Relaxed crystal structures

ScTe3 (P21/m), relaxed in rev-vdW-DF2:
{"group": "P2_1/m", "cell": {"a": 5.955, "b": 3.765, "c": 10.548, "beta": 98.05}, "sites": [["Sc", "2e", 0.2902, 0.25, 0.657], ["Te", "2e", 0.7748, 0.25, 0.5573], ["Te", "2e", 0.4123, 0.25, 0.182], ["Te", "2e", 0.8667, 0.25, 0.1457]]}

TiTe3 (P21/m), relaxed in rev-vdW-DF2:
{"group": "P2_1/m", "cell": {"a": 9.043, "b": 3.674, "c": 6.963, "beta": 91.19}, "sites": [["Ti", "2e", 0.1686, 0.25, 0.0101], ["Te", "2e", 0.9446, 0.25, 0.733], ["Te", "2e", 0.7067, 0.25, 0.2337], ["Te", "2e", 0.3916, 0.25, 0.2796]]}

TiTe3 (P63/mcm), relaxed in rev-vdW-DF2:
{"group": "P6_3/mcm", "cell": {"a": 6.66, "c": 5.903}, "sites": [["Ti", "2b", 0, 0, 0], ["Te", "6g", 0.3446, 0, 0.25]]}
